Relaxed structures from a DFT study of these cases:
- tetrakis(dimethylamido)titanium adsorbed on a full inhibitor layer of acetic acid (bound by AcOH + OH* → C2H3O2* + H2O; 3.4 per nm²) on amorphous SiO2 with 4.1 OH per nm²
- the reaction [C2H3O2]* + Ti(NMe2)4 → NMe2* + [C2H3O2]Ti(NMe2)3 (Ti(NMe2)4 = tetrakis(dimethylamido)titanium) at a full inhibitor layer of acetic acid (bound by AcOH + OH* → C2H3O2* + H2O; 3.4 per nm²) on amorphous SiO2 with 4.1 OH per nm²
- the reaction O-H* + Ti(NMe2)4 → O-Ti(NMe2)3* + HNMe2 (Ti(NMe2)4 = tetrakis(dimethylamido)titanium) at a full inhibitor layer of acetic acid (bound by AcOH + OH* → C2H3O2* + H2O; 3.4 per nm²) on amorphous SiO2 with 4.1 OH per nm²
- tetrakis(dimethylamido)titanium adsorbed on a full inhibitor layer of acetic acid (bound by AcOH + OH* → C2H3O2* + H2O; 3.4 per nm²), less one molecule per cell, on amorphous SiO2 with 4.1 OH per nm²
- the reaction O-H* + Ti(NMe2)4 → O-Ti(NMe2)3* + HNMe2 (Ti(NMe2)4 = tetrakis(dimethylamido)titanium) at a full inhibitor layer of acetic acid (bound by AcOH + OH* → C2H3O2* + H2O; 3.4 per nm²), less one molecule per cell, on amorphous SiO2 with 4.1 OH per nm²
- the reaction [C2H3O2]* + Ti(NMe2)4 → NMe2* + [C2H3O2]Ti(NMe2)3 (Ti(NMe2)4 = tetrakis(dimethylamido)titanium) at a full inhibitor layer of acetic acid (bound by AcOH + OH* → C2H3O2* + H2O; 3.4 per nm²), less one molecule per cell, on amorphous SiO2 with 4.1 OH per nm²

They can include metastable forms and reference structures, such as a clean host or a free molecule. Learned potentials proposed many of the starting structures, and made any amorphous part.

A slab (C18H46N4O65Si29Ti), relaxed in r2SCAN+rVV10 with the first 34 atoms held:
163
Lattice="12.0481 0 0 -0.1842 12.0409 0 0 0 30" pbc="T T F"
H 6.495 8.504 6
H 1.397 2.37 6.221
H 5.891 4.253 6.189
H 11.44 11.547 6.236
O 0.269 11.591 6.618
O 0.771 2.226 6.933
O 8.161 3.645 7.092
H 10.633 4.226 7.212
Si 6.606 3.958 7.436
Si 6.571 8.685 7.449
Si 0.771 0.764 7.654
O 7.192 10.182 7.744
H 2.94 4.14 7.884
Si 9.444 3.98 8.027
O 5.941 2.668 8.148
O 7.549 7.546 8.092
O 5.076 8.57 8.086
O 2.237 0.405 8.21
O 6.488 5.182 8.481
O 9.145 0.083 8.704
O 11.695 0.874 8.784
O 9.067 5.368 8.81
O 3.884 10.753 8.875
O 9.703 2.679 8.951
Si 7.654 6.183 8.968
Si 7.948 10.878 9.001
Si 3.326 0.06 9.346
Si 10.2 1.178 9.301
Si 4.285 9.267 9.312
O 8.806 9.659 9.647
O 2.968 8.441 9.835
O 6.863 11.426 10.101
O 5.329 9.28 10.562
O 2.308 11.819 10.685
Si 3 4.299 9.331
O 2.995 5.893 9.484
O 4.475 1.164 9.66
Si 5.354 2.521 9.661
O 4.371 3.749 9.987
O 1.79 3.583 10.14
O 7.291 6.473 10.51
Si 2.843 7.028 10.593
O 6.53 2.652 10.787
O 10.335 1.097 10.907
Si 9.204 9.471 11.212
O 1.418 6.796 11.331
O 10.696 9.984 11.458
O 11.743 3.273 11.579
O 4.136 7.044 11.591
Si 1.316 3.314 11.671
O 9.002 7.961 11.739
Si 7.109 11.477 11.713
O 9.051 3.166 11.765
Si 10.466 2.359 11.929
Si 7.653 7.087 11.949
Si 4.966 8.415 11.927
Si 7.604 2.458 11.98
Si 2.004 0.298 12.131
O 7.901 0.876 12.07
O 8.206 10.377 12.092
O 1.984 1.929 12.213
O 0.307 11.835 12.271
O 6.406 7.969 12.527
O 1.747 4.572 12.623
Si 11.459 10.6 12.74
Si 1.214 6.104 12.8
O 5.889 11.245 12.757
O 3.998 9.251 12.909
O 7.928 5.902 13.002
O 2.762 11.605 13.221
O 0.322 9.372 13.251
O 10.749 1.795 13.416
O 11.735 6.097 13.378
O 7.098 2.837 13.486
O 1.959 7.206 13.752
O 10.398 11.199 13.84
Si 3.345 10.296 13.971
H 5.401 6.359 14.147
H 5.312 4.604 14.184
Si 1.155 8.504 14.333
Si 10.281 0.646 14.43
Si 5.896 11.351 14.397
O 9.304 4.241 14.496
Si 8.571 5.666 14.458
O 6.167 0.849 14.829
O 8.738 0.973 14.774
Si 7.398 1.88 14.777
C 5.197 5.507 14.792
O 9.647 6.846 14.796
Si 11.237 6.576 14.859
O 2.266 9.518 14.907
O 7.145 10.422 14.948
O 4.52 10.763 14.965
O 1.029 0.299 15.19
H 4.184 5.549 15.186
O 0.011 7.904 15.329
H 9.512 3.876 15.393
O 1.48 4.949 15.498
O 7.446 5.802 15.648
H 9.432 9.555 15.763
O 11.003 0.722 15.92
C 6.172 5.457 15.916
O 11.42 5.441 16.049
C 0.254 0.384 16.11
H 3.447 3.707 16.135
H 4.618 2.368 16.25
O 7.331 2.741 16.166
H 4.301 7.846 16.194
C 7.576 10.482 16.242
C 0.548 4.8 16.252
H 8.227 8.473 16.418
C 8.644 9.478 16.514
H 2.932 2.114 16.686
C 3.754 2.849 16.73
O 9.399 3.192 16.901
H 1.943 7.261 16.945
O 7.121 11.266 17.035
O 5.905 5.16 17.058
C 8.253 2.88 17.152
H 11.898 3.08 17.231
C 4.522 7.742 17.271
H 5.595 7.575 17.383
C 0.575 0.109 17.541
C 0.509 3.923 17.452
H 9.04 9.619 17.515
H 1.651 0.027 17.67
H 1.509 3.588 17.71
H 4.303 8.723 17.72
H -0.081 11.205 17.822
N 3.742 6.698 17.9
C 2.356 7.115 17.954
N 4.059 3.233 18.09
H 0.158 0.88 18.188
H 0.052 4.456 18.285
H 5.064 1.408 18.455
H 7.291 1.635 18.543
C 7.711 2.642 18.505
H 1.746 6.37 18.465
H 2.241 8.075 18.485
H 6.891 3.347 18.696
H 6.996 6.517 18.696
Ti 4.358 5.038 18.756
C 4.307 2.067 18.906
H 3.397 1.454 19.024
H 8.497 2.761 19.245
H 8.003 5.414 19.634
C 7.075 6.009 19.656
H 4.646 2.347 19.907
H 2.101 3.117 19.883
N 5.915 5.188 19.919
N 3.038 4.964 20.165
H 7.205 6.774 20.437
C 2.097 3.957 20.575
H 1.07 4.358 20.623
H 3.721 6.858 20.765
C 2.998 6.098 21.067
H 2.001 6.565 21.081
C 6.013 4.584 21.229
H 6.865 3.887 21.294
H 5.104 4.033 21.471
H 2.324 3.572 21.583
H 6.168 5.344 22.011
H 3.23 5.799 22.101

A slab (C18H46N4O65Si29Ti), relaxed in r2SCAN+rVV10 with the first 34 atoms held:
163
Lattice="12.0481 0 0 -0.1842 12.0409 0 0 0 30" pbc="T T F"
H 6.495 8.504 6
H 1.397 2.37 6.221
H 5.891 4.253 6.189
H 11.44 11.547 6.236
O 0.269 11.591 6.618
O 0.771 2.226 6.933
O 8.161 3.645 7.092
H 10.633 4.226 7.212
Si 6.606 3.958 7.436
Si 6.571 8.685 7.449
Si 0.771 0.764 7.654
O 7.192 10.182 7.744
H 2.94 4.14 7.884
Si 9.444 3.98 8.027
O 5.941 2.668 8.148
O 7.549 7.546 8.092
O 5.076 8.57 8.086
O 2.237 0.405 8.21
O 6.488 5.182 8.481
O 9.145 0.083 8.704
O 11.695 0.874 8.784
O 9.067 5.368 8.81
O 3.884 10.753 8.875
O 9.703 2.679 8.951
Si 7.654 6.183 8.968
Si 7.948 10.878 9.001
Si 3.326 0.06 9.346
Si 10.2 1.178 9.301
Si 4.285 9.267 9.312
O 8.806 9.659 9.647
O 2.968 8.441 9.835
O 6.863 11.426 10.101
O 5.329 9.28 10.562
O 2.308 11.819 10.685
Si 3.003 4.299 9.331
O 2.996 5.893 9.48
O 4.472 1.164 9.66
Si 5.353 2.52 9.656
O 4.375 3.75 9.988
O 1.797 3.58 10.141
O 7.3 6.462 10.515
Si 2.841 7.027 10.59
O 6.544 2.646 10.76
O 10.34 1.104 10.907
Si 9.202 9.474 11.214
O 1.411 6.79 11.32
O 10.692 9.989 11.482
O 11.747 3.284 11.573
O 4.133 7.042 11.59
Si 1.319 3.314 11.671
O 9.004 7.963 11.735
Si 7.11 11.483 11.711
O 9.053 3.178 11.763
Si 10.468 2.372 11.923
Si 4.971 8.408 11.926
Si 7.606 2.463 11.961
Si 7.663 7.081 11.954
Si 2 0.291 12.134
O 7.91 0.882 12.067
O 8.197 10.375 12.091
O 1.973 1.923 12.215
O 0.307 11.821 12.292
O 6.407 7.956 12.527
O 1.752 4.574 12.624
O 5.883 11.259 12.747
Si 1.217 6.106 12.795
Si 11.429 10.614 12.776
O 4.005 9.248 12.907
O 7.972 5.915 13.017
O 2.758 11.598 13.224
O 0.25 9.38 13.347
O 10.744 1.827 13.418
O 7.061 2.862 13.441
O 11.75 6.079 13.405
O 1.956 7.222 13.731
O 10.344 11.25 13.833
Si 3.351 10.29 13.971
H 5.621 4.622 14.126
H 5.054 6.273 14.294
Si 10.235 0.696 14.433
Si 1.153 8.498 14.364
Si 5.892 11.379 14.385
Si 8.546 5.72 14.509
O 9.188 4.251 14.625
O 6.129 0.882 14.799
O 8.704 1.07 14.785
Si 7.338 1.939 14.758
C 5.201 5.336 14.837
O 9.686 6.84 14.845
Si 11.271 6.542 14.899
O 2.28 9.509 14.91
O 7.165 10.488 14.942
O 4.528 10.767 14.957
O 0.968 0.232 15.23
H 4.246 4.983 15.219
O 0.07 7.845 15.395
H 9.374 3.924 15.537
O 1.543 4.923 15.549
O 7.389 6.008 15.633
H 9.593 9.886 15.796
O 10.95 0.75 15.928
O 11.449 5.356 16.039
C 6.146 5.577 15.964
C 0.182 0.35 16.137
O 7.175 2.836 16.113
C 0.561 4.675 16.205
H 8.459 8.631 16.209
C 7.64 10.593 16.218
H 4.547 8.006 16.301
C 8.763 9.645 16.465
H 6.182 8.089 16.989
O 7.187 11.379 17.009
H 11.609 3.017 17.059
O 9.154 3.236 17.081
O 5.864 5.468 17.132
C 7.983 2.941 17.201
C 5.13 8.307 17.192
H 1.35 3.03 17.288
C 0.443 3.626 17.255
H 5.03 9.398 17.276
H 9.076 9.7 17.503
C 0.463 0.053 17.572
H 1.535 -0.001 17.738
H 7.899 7.086 17.847
H -0.166 11.123 17.808
H 2.627 7.834 17.916
H 3.287 5.023 18.004
H -0.007 0.788 18.223
H 3.62 3.297 18.195
H 0.276 4.106 18.222
H 9.058 5.845 18.326
H 6.814 1.708 18.435
N 4.679 7.647 18.388
C 7.267 2.702 18.47
H 6.458 3.437 18.558
C 3.462 4.24 18.746
C 8.402 6.646 18.708
C 3.338 8.061 18.73
H 3.278 9.146 18.914
H 9.053 7.417 19.151
H 7.945 2.792 19.314
H 2.543 4.114 19.343
Ti 5.531 6.243 19.432
N 4.591 4.559 19.583
H 2.988 7.55 19.629
N 7.445 6.154 19.669
H 4.974 2.572 20.196
C 4.791 3.574 20.615
H 8.747 4.776 20.61
C 8.101 5.637 20.846
H 5.644 3.839 21.242
N 5.095 6.838 21.218
H 6.689 8.202 21.196
H 3.91 3.484 21.271
H 8.747 6.398 21.312
H 3.367 5.703 21.544
H 7.367 5.325 21.589
C 5.797 7.971 21.781
H 5.163 8.872 21.801
C 3.925 6.522 21.997
H 3.246 7.388 22.083
H 6.111 7.774 22.818
H 4.189 6.232 23.027

A slab (C18H46N4O65Si29Ti), relaxed in r2SCAN+rVV10 with the first 34 atoms held:
163
Lattice="12.0481 0 0 -0.1842 12.0409 0 0 0 30" pbc="T T F"
H 6.495 8.504 6
H 1.397 2.37 6.221
H 5.891 4.253 6.189
H 11.44 11.547 6.236
O 0.269 11.591 6.618
O 0.771 2.226 6.933
O 8.161 3.645 7.092
H 10.633 4.226 7.212
Si 6.606 3.958 7.436
Si 6.571 8.685 7.449
Si 0.771 0.764 7.654
O 7.192 10.182 7.744
H 2.94 4.14 7.884
Si 9.444 3.98 8.027
O 5.941 2.668 8.148
O 7.549 7.546 8.092
O 5.076 8.57 8.086
O 2.237 0.405 8.21
O 6.488 5.182 8.481
O 9.145 0.083 8.704
O 11.695 0.874 8.784
O 9.067 5.368 8.81
O 3.884 10.753 8.875
O 9.703 2.679 8.951
Si 7.654 6.183 8.968
Si 7.948 10.878 9.001
Si 3.326 0.06 9.346
Si 10.2 1.178 9.301
Si 4.285 9.267 9.312
O 8.806 9.659 9.647
O 2.968 8.441 9.835
O 6.863 11.426 10.101
O 5.329 9.28 10.562
O 2.308 11.819 10.685
Si 3 4.295 9.331
O 2.986 5.888 9.484
O 4.472 1.165 9.661
Si 5.352 2.521 9.655
O 4.374 3.751 9.988
O 1.798 3.565 10.14
O 7.304 6.463 10.513
Si 2.841 7.027 10.59
O 6.545 2.652 10.758
O 10.337 1.102 10.908
Si 9.207 9.485 11.213
O 1.409 6.793 11.321
O 10.695 9.998 11.485
O 11.75 3.274 11.581
O 4.135 7.04 11.587
Si 1.323 3.302 11.671
O 9.018 7.972 11.727
Si 7.106 11.487 11.711
O 9.053 3.178 11.767
Si 10.466 2.368 11.926
Si 7.681 7.086 11.944
Si 4.978 8.404 11.929
Si 7.602 2.471 11.963
Si 2.004 0.28 12.14
O 7.899 0.888 12.074
O 8.198 10.382 12.09
O 1.977 1.913 12.222
O 0.311 11.813 12.315
O 6.419 7.948 12.518
O 1.759 4.568 12.615
O 5.876 11.261 12.742
Si 1.214 6.097 12.788
Si 11.425 10.608 12.791
O 4.012 9.243 12.909
O 8.014 5.918 12.996
O 2.755 11.583 13.232
O 10.735 1.823 13.423
O 7.053 2.884 13.439
O 11.752 6.057 13.409
O 0.231 9.365 13.37
H 5.556 5.263 13.622
O 1.953 7.205 13.734
O 10.333 11.245 13.842
Si 3.356 10.275 13.979
Si 10.215 0.692 14.434
Si 1.151 8.481 14.371
Si 5.88 11.387 14.38
Si 8.533 5.73 14.512
H 4.136 5.962 14.455
C 5.126 5.533 14.588
Si 7.324 1.955 14.748
O 9.162 4.258 14.663
O 6.116 0.895 14.782
O 8.688 1.082 14.789
Si 11.278 6.511 14.908
O 9.698 6.824 14.866
O 2.28 9.491 14.912
O 7.16 10.505 14.928
O 4.522 10.777 14.964
H 5.06 4.61 15.169
O 0.946 0.181 15.301
C 6.016 6.499 15.3
O 0.084 7.81 15.41
O 7.29 6.021 15.532
H 9.354 3.945 15.576
O 1.534 4.825 15.567
O 5.702 7.579 15.71
H 9.36 9.511 15.771
O 10.916 0.743 15.932
O 11.451 5.32 16.043
O 7.161 2.82 16.131
C 0.121 0.288 16.173
C 0.546 4.613 16.227
C 7.543 10.522 16.234
H 8.088 8.504 16.434
C 8.568 9.481 16.521
H 3.529 3.292 16.59
H 3.046 1.592 16.659
H 4.755 2.005 16.718
H 3.465 6.068 16.799
O 7.077 11.302 17.028
C 3.762 2.331 17.052
H 11.556 2.991 17.108
O 9.131 3.244 17.111
C 7.975 2.89 17.209
C 0.394 3.595 17.303
H 1.292 2.989 17.38
H 8.965 9.614 17.524
C 0.133 11.963 17.607
H 4.73 5.272 17.754
C 3.889 5.98 17.807
H 11.608 11.055 17.808
H 1.184 11.779 17.805
H 1.293 6.636 17.965
H 4.305 6.958 18.085
H 11.968 0.702 18.257
H 0.221 4.108 18.251
H 7.112 1.424 18.414
N 3.691 2.423 18.497
C 7.308 2.499 18.473
H 6.338 2.995 18.576
H 3.238 0.38 18.78
N 2.899 5.517 18.759
H 4.955 0.76 18.904
C 1.806 6.442 18.92
C 3.949 1.145 19.127
H 7.95 2.716 19.32
H 2.158 7.417 19.29
H 1.079 6.049 19.632
H 1.235 1.888 19.748
Ti 3.417 3.935 19.656
H 3.84 1.215 20.214
H 4.862 6.471 20.418
C 1.044 2.41 20.686
H 0.009 2.788 20.662
N 4.953 4.399 20.734
H 6.496 5.848 20.721
N 2 3.477 20.865
C 5.433 5.739 20.99
H 5.359 2.409 21.286
H 6.766 3.481 21.326
H 1.097 1.675 21.504
C 5.682 3.427 21.516
C 1.824 4.155 22.131
H 5.346 6 22.057
H 0.832 4.626 22.202
H 2.577 4.936 22.256
H 5.54 3.587 22.596
H 1.914 3.459 22.979

A slab (C10H22O65Si29), relaxed in r2SCAN+rVV10 with the first 34 atoms held:
126
Lattice="12.0481 0 0 -0.1842 12.0409 0 0 0 27.5" pbc="T T F"
H 6.495 8.504 6
H 1.397 2.37 6.221
H 5.891 4.253 6.189
H 11.44 11.547 6.235
O 0.269 11.591 6.618
O 0.771 2.226 6.933
O 8.161 3.645 7.092
H 10.633 4.226 7.212
Si 6.606 3.958 7.436
Si 6.571 8.685 7.449
Si 0.771 0.764 7.654
O 7.192 10.182 7.743
H 2.94 4.14 7.884
Si 9.444 3.98 8.027
O 5.941 2.668 8.148
O 7.549 7.546 8.092
O 5.076 8.57 8.086
O 2.237 0.405 8.21
O 6.488 5.182 8.481
O 9.145 0.083 8.704
O 11.695 0.874 8.784
O 9.067 5.368 8.81
O 3.884 10.753 8.875
O 9.703 2.679 8.951
Si 7.654 6.183 8.968
Si 7.948 10.878 9
Si 3.326 0.06 9.347
Si 10.2 1.178 9.301
Si 4.285 9.267 9.312
O 8.806 9.659 9.647
O 2.968 8.441 9.835
O 6.863 11.426 10.101
O 5.329 9.28 10.562
O 2.308 11.819 10.685
Si 3.004 4.297 9.329
O 3.001 5.891 9.474
O 4.473 1.164 9.66
Si 5.353 2.52 9.656
O 4.374 3.749 9.989
O 1.796 3.573 10.135
O 7.308 6.459 10.516
Si 2.843 7.025 10.583
O 6.544 2.65 10.76
O 10.334 1.104 10.909
Si 9.201 9.482 11.215
O 1.406 6.784 11.3
O 10.688 10.002 11.486
O 11.747 3.278 11.571
O 4.132 7.038 11.586
Si 1.32 3.307 11.665
O 9.012 7.97 11.733
Si 7.104 11.488 11.711
O 9.05 3.18 11.767
Si 10.464 2.372 11.923
Si 4.974 8.403 11.928
Si 7.6 2.471 11.966
Si 7.675 7.082 11.951
Si 2.001 0.284 12.136
O 7.899 0.888 12.077
O 8.193 10.38 12.091
O 1.974 1.918 12.215
O 0.306 11.821 12.304
O 6.413 7.946 12.52
O 1.753 4.572 12.611
O 5.873 11.263 12.74
Si 1.211 6.103 12.773
Si 11.418 10.62 12.787
O 4.007 9.244 12.905
O 7.998 5.92 13.014
O 2.753 11.586 13.226
O 10.735 1.836 13.422
O 7.052 2.883 13.443
O 11.746 6.067 13.388
O 0.222 9.379 13.369
O 1.947 7.225 13.705
H 5.441 5.287 13.781
O 10.333 11.261 13.843
Si 3.354 10.279 13.974
Si 10.22 0.707 14.438
Si 1.146 8.49 14.36
Si 5.881 11.384 14.379
Si 8.524 5.73 14.528
O 9.15 4.255 14.678
H 4.091 6.051 14.674
O 6.118 0.891 14.787
O 8.694 1.091 14.798
Si 7.322 1.953 14.752
C 5.072 5.594 14.762
Si 11.28 6.514 14.889
O 9.7 6.816 14.868
O 2.274 9.499 14.906
O 7.164 10.505 14.923
O 4.522 10.774 14.959
O 0.963 0.252 15.244
H 5.007 4.686 15.367
C 6.033 6.54 15.402
O 0.084 7.81 15.396
O 1.583 4.927 15.512
H 9.352 3.939 15.586
O 7.302 6.018 15.567
H 9.393 9.533 15.727
O 5.781 7.636 15.812
O 10.939 0.762 15.932
O 11.481 5.307 16.013
C 0.166 0.35 16.141
O 7.15 2.814 16.138
C 0.613 4.668 16.182
C 7.579 10.536 16.219
H 8.136 8.522 16.416
C 8.614 9.501 16.49
O 7.134 11.324 17.016
H 11.716 3.018 17.124
O 9.12 3.198 17.136
C 7.956 2.871 17.219
H 1.461 3.061 17.279
C 0.546 3.647 17.267
H 9.029 9.639 17.485
C 0.427 0.018 17.573
H 1.307 11.91 17.732
H 11.756 11.136 17.811
H 0.031 0.793 18.228
H 0.413 4.156 18.225
H 7.04 1.429 18.426
C 7.258 2.499 18.478
H 6.303 3.02 18.539
H 7.88 2.717 19.34

A slab (C10H22O65Si29), relaxed in r2SCAN+rVV10 with the first 34 atoms held:
126
Lattice="12.0481 0 0 -0.1842 12.0409 0 0 0 27.5" pbc="T T F"
H 6.495 8.504 6
H 1.397 2.37 6.221
H 5.891 4.253 6.189
H 11.44 11.547 6.235
O 0.269 11.591 6.618
O 0.771 2.226 6.933
O 8.161 3.645 7.092
H 10.633 4.226 7.212
Si 6.606 3.958 7.436
Si 6.571 8.685 7.449
Si 0.771 0.764 7.654
O 7.192 10.182 7.743
H 2.94 4.14 7.884
Si 9.444 3.98 8.027
O 5.941 2.668 8.148
O 7.549 7.546 8.092
O 5.076 8.57 8.086
O 2.237 0.405 8.21
O 6.488 5.182 8.481
O 9.145 0.083 8.704
O 11.695 0.874 8.784
O 9.067 5.368 8.81
O 3.884 10.753 8.875
O 9.703 2.679 8.951
Si 7.654 6.183 8.968
Si 7.948 10.878 9
Si 3.326 0.06 9.347
Si 10.2 1.178 9.301
Si 4.285 9.267 9.312
O 8.806 9.659 9.647
O 2.968 8.441 9.835
O 6.863 11.426 10.101
O 5.329 9.28 10.562
O 2.308 11.819 10.685
Si 3.003 4.295 9.33
O 2.995 5.89 9.475
O 4.472 1.164 9.658
Si 5.353 2.52 9.656
O 4.376 3.75 9.988
O 1.796 3.568 10.132
O 7.306 6.457 10.519
Si 2.842 7.025 10.585
O 6.543 2.643 10.762
O 10.337 1.104 10.908
Si 9.199 9.472 11.215
O 1.409 6.789 11.308
O 10.687 9.989 11.486
O 11.745 3.28 11.571
O 4.134 7.038 11.583
Si 1.319 3.308 11.664
O 9.004 7.961 11.737
Si 7.107 11.484 11.712
O 9.049 3.177 11.763
Si 10.465 2.371 11.924
Si 4.971 8.405 11.923
Si 7.602 2.463 11.966
Si 7.664 7.077 11.96
Si 1.998 0.286 12.135
O 7.907 0.881 12.072
O 8.192 10.373 12.09
O 1.97 1.918 12.213
O 0.305 11.815 12.294
O 6.408 7.959 12.522
O 1.758 4.571 12.605
O 5.878 11.262 12.746
Si 1.219 6.101 12.781
Si 11.423 10.611 12.781
O 4.005 9.243 12.904
O 7.963 5.92 13.035
O 2.756 11.591 13.224
O 10.739 1.828 13.42
O 7.053 2.862 13.445
O 11.751 6.071 13.386
O 0.24 9.376 13.355
O 1.958 7.221 13.713
O 10.342 11.25 13.841
Si 3.351 10.283 13.969
H 5.596 4.826 14.075
H 5.081 6.483 14.341
Si 10.231 0.697 14.437
Si 1.152 8.487 14.357
Si 5.889 11.376 14.385
Si 8.538 5.717 14.529
O 9.185 4.245 14.616
O 6.129 0.876 14.806
O 8.701 1.071 14.791
Si 7.334 1.939 14.761
C 5.189 5.509 14.824
O 9.699 6.824 14.849
Si 11.279 6.518 14.886
O 2.278 9.499 14.906
O 7.161 10.477 14.93
O 4.528 10.757 14.957
O 0.974 0.271 15.225
H 4.216 5.165 15.167
O 0.079 7.818 15.39
H 9.393 3.909 15.517
O 1.565 4.919 15.484
O 7.41 5.998 15.674
H 9.445 9.589 15.713
O 10.951 0.755 15.929
O 11.475 5.319 16.015
C 6.12 5.641 15.984
C 0.187 0.37 16.132
O 7.163 2.83 16.124
C 0.608 4.675 16.177
C 7.606 10.538 16.22
H 8.245 8.527 16.414
C 8.674 9.53 16.482
O 7.159 11.323 17.015
O 9.158 3.2 17.075
O 5.822 5.51 17.137
C 7.975 2.968 17.198
H 11.725 3.04 17.151
H 1.475 3.092 17.292
C 0.556 3.673 17.278
H 9.093 9.684 17.473
C 0.472 0.066 17.565
H 1.36 12.033 17.724
H 11.87 11.148 17.805
H 0.022 0.813 18.218
H 0.429 4.196 18.229
H 6.811 1.832 18.533
C 7.246 2.833 18.483
H 6.428 3.556 18.489
H 7.919 3.004 19.319

A slab (C18H46N4O65Si29Ti), relaxed in r2SCAN+rVV10 with the first 34 atoms held:
163
Lattice="12.0481 0 0 -0.1842 12.0409 0 0 0 30" pbc="T T F"
H 6.495 8.504 6
H 1.397 2.37 6.221
H 5.891 4.253 6.189
H 11.44 11.547 6.236
O 0.269 11.591 6.618
O 0.771 2.226 6.933
O 8.161 3.645 7.092
H 10.633 4.226 7.212
Si 6.606 3.958 7.436
Si 6.571 8.685 7.449
Si 0.771 0.764 7.654
O 7.192 10.182 7.744
H 2.94 4.14 7.884
Si 9.444 3.98 8.027
O 5.941 2.668 8.148
O 7.549 7.546 8.092
O 5.076 8.57 8.086
O 2.237 0.405 8.21
O 6.488 5.182 8.481
O 9.145 0.083 8.704
O 11.695 0.874 8.784
O 9.067 5.368 8.81
O 3.884 10.753 8.875
O 9.703 2.679 8.951
Si 7.654 6.183 8.968
Si 7.948 10.878 9.001
Si 3.326 0.06 9.346
Si 10.2 1.178 9.301
Si 4.285 9.267 9.312
O 8.806 9.659 9.647
O 2.968 8.441 9.835
O 6.863 11.426 10.101
O 5.329 9.28 10.562
O 2.308 11.819 10.685
Si 3.021 4.307 9.325
O 3.074 5.903 9.425
O 4.474 1.16 9.657
Si 5.352 2.514 9.651
O 4.375 3.739 9.993
O 1.804 3.647 10.167
Si 2.866 7.016 10.545
O 7.363 6.381 10.561
O 6.538 2.641 10.757
O 10.307 1.08 10.908
O 1.394 6.771 11.18
Si 9.182 9.453 11.223
O 11.727 3.257 11.514
O 10.665 9.986 11.502
O 4.112 7.035 11.589
O 9.05 3.186 11.702
Si 1.289 3.327 11.672
Si 7.098 11.474 11.707
O 8.984 7.947 11.757
Si 10.449 2.366 11.894
Si 7.61 2.481 11.944
Si 4.957 8.407 11.921
Si 7.668 7.024 12.025
Si 1.962 0.293 12.121
O 7.854 0.888 12.116
O 8.192 10.38 12.091
O 1.957 1.937 12.208
O 0.254 11.857 12.253
O 6.389 7.937 12.485
Si 1.102 6.167 12.65
O 1.614 4.61 12.653
O 5.843 11.186 12.684
Si 11.382 10.658 12.784
O 3.972 9.251 12.881
O 11.607 6.282 13.152
O 2.68 11.568 13.214
O 7.934 5.988 13.253
O 10.676 1.893 13.416
O 7.154 2.961 13.434
O 0.206 9.434 13.378
O 1.878 7.206 13.643
O 10.294 11.321 13.827
Si 3.314 10.273 13.961
H 4.331 6.247 14.158
Si 1.116 8.497 14.33
Si 5.837 11.361 14.312
H 5.863 5.365 14.351
Si 10.211 0.759 14.453
O 6.089 0.898 14.58
Si 7.289 1.937 14.686
Si 11.174 6.59 14.705
C 5.173 6.062 14.826
O 9.66 7.051 14.817
O 8.689 1.156 14.867
Si 8.18 6.341 14.876
O 2.261 9.465 14.898
O 7.155 10.58 14.912
O 4.453 10.867 14.921
O 0.898 0.135 15.171
H 4.433 2.829 15.171
C 5.764 7.396 15.213
O 7.096 7.568 15.167
O 0.067 7.771 15.343
O 11.441 5.169 15.491
O 5.052 8.316 15.532
H 4.782 5.611 15.738
O 0.635 3.364 15.846
H 9.478 10.089 15.841
O 10.962 0.852 15.925
C 0.504 4.55 15.979
H 2.159 5.885 15.972
C 0.21 0.49 16.095
O 7.019 2.792 16.053
O 8.099 5.329 16.078
C 4.591 2.688 16.242
C 7.479 10.736 16.225
H 4.551 1.611 16.419
H 8.443 8.918 16.621
C 8.703 9.977 16.599
C 5.921 3.218 16.66
C 1.484 5.426 16.7
H 3.811 3.192 16.804
H 8.818 3.521 17.03
O 6.821 11.43 16.961
H 10.226 6.434 17.108
H 0.993 6.233 17.24
H 2.076 4.813 17.375
H 4.095 7.11 17.386
C 0.664 0.586 17.512
O 6.041 4.016 17.573
H 9.05 10.296 17.579
H 0.94 1.627 17.694
H 1.355 11.998 17.655
H 10.278 8.06 17.804
H 5.654 8.771 17.778
H 10.934 2.808 17.866
H 10.751 4.572 17.861
H 4.37 5.435 17.932
H 8.87 1.391 18.003
N 8.942 3.522 18.039
C 10.191 6.989 18.038
C 4.601 6.479 18.132
N 6.03 6.724 18.125
H 11.915 0.32 18.204
Ti 7.547 5.477 18.215
C 10.381 3.649 18.295
H 7.262 8.412 18.424
C 6.216 8.129 18.468
H 7.386 2.184 18.571
C 8.471 2.236 18.575
H 11.078 6.727 18.638
N 8.976 6.677 18.746
H 4.163 6.742 19.108
H 10.561 3.674 19.37
H 5.844 8.338 19.484
H 8.806 2.144 19.607
H 5.101 4.903 19.929
H 9.04 8.467 19.858
N 7.198 4.875 20.038
C 8.973 7.38 20.015
C 5.898 4.686 20.633
H 9.214 4.663 20.574
H 9.84 7.095 20.631
H 8.062 7.174 20.573
H 5.766 3.647 20.979
C 8.22 4.484 20.978
H 8.142 3.423 21.264
H 5.761 5.33 21.517
H 8.131 5.061 21.912
